Trigonal Cs4SnTe3S from first principles

This crystal was derived from Cs4SnS4 (P-43m; itself a randomly generated crystal) by replacing 75% of the S by Te in an ordered pattern.

Method
PBEsol: plane-wave DFT (VASP), gave the structure
HSE06: hybrid DFT (VASP), at the PBEsol geometry
PET-OMAD-S: machine-learned potential, relaxed for itself

Computing times, on virtual CPUs of a shared server
Method | k-points | Work | Runs | Total CPU time
PBEsol (VASP) | 4×4×4 | 5 cells of 9 atoms, relaxed | 60 | 80 min
r2SCAN (VASP) | 4×4×4 | 5 cells of 9 atoms, fixed geometry | 12 | 32 min
HSE06 (VASP) | 2×2×2 | 5 cells of 9 atoms, fixed geometry | 5 | 22 min
PET-OMAD-S | n/a | 5 cells of 9 atoms, relaxed, some with phonons and elastic constants | 186 | 2.3 min
This crystal was computed as one of a series. A total includes any relaxation, mostly from another method's geometry, and further runs for band edges, spin states, other properties or references, whose cells and meshes can differ.

Spin-orbit coupling is left out of the properties listed below, though the crystal holds Te. The formation energy's elemental references include the S8 molecule.

Structure
{"space_group": "R3m (No. 160, hexagonal axes)", "abc_angstrom": [10.791, 10.791, 12.201], "angles": [90, 90, 120], "sites": [["Te", "9b", 0.0556, 0.5278, 0.232], ["S", "3a", 0, 0, 0.2876], ["Sn", "3a", 0, 0, 0.4834], ["Cs", "3a", 0, 0, 0.7879], ["Cs", "9b", 0.1393, 0.2785, 0.0817]]}

Properties
Band gap (eV): PBEsol gives 1.37, HSE06 gives 2.23
Formation energy (eV/atom): PBEsol gives −0.853, PET-OMAD-S gives −0.862
Volume per atom (Å³): PBEsol gives 45.57, PET-OMAD-S gives 45.54
Bulk modulus (GPa): PET-OMAD-S gives 11
Harmonic-mean electron mass (m_e): PBEsol gives 1.443
Harmonic-mean hole mass (m_e): PBEsol gives 1.69

In PBEsol the valence edge is mainly Te p; the conduction edge is mainly Sn s and Te p.

Stability
At 0 K, PET-OMAD-S finds no imaginary vibration in a supercell of 72 atoms. Its PBEsol energy of mixing from Cs4SnS4 and Cs4SnTe4 in the P-43m structure is +12 meV/atom.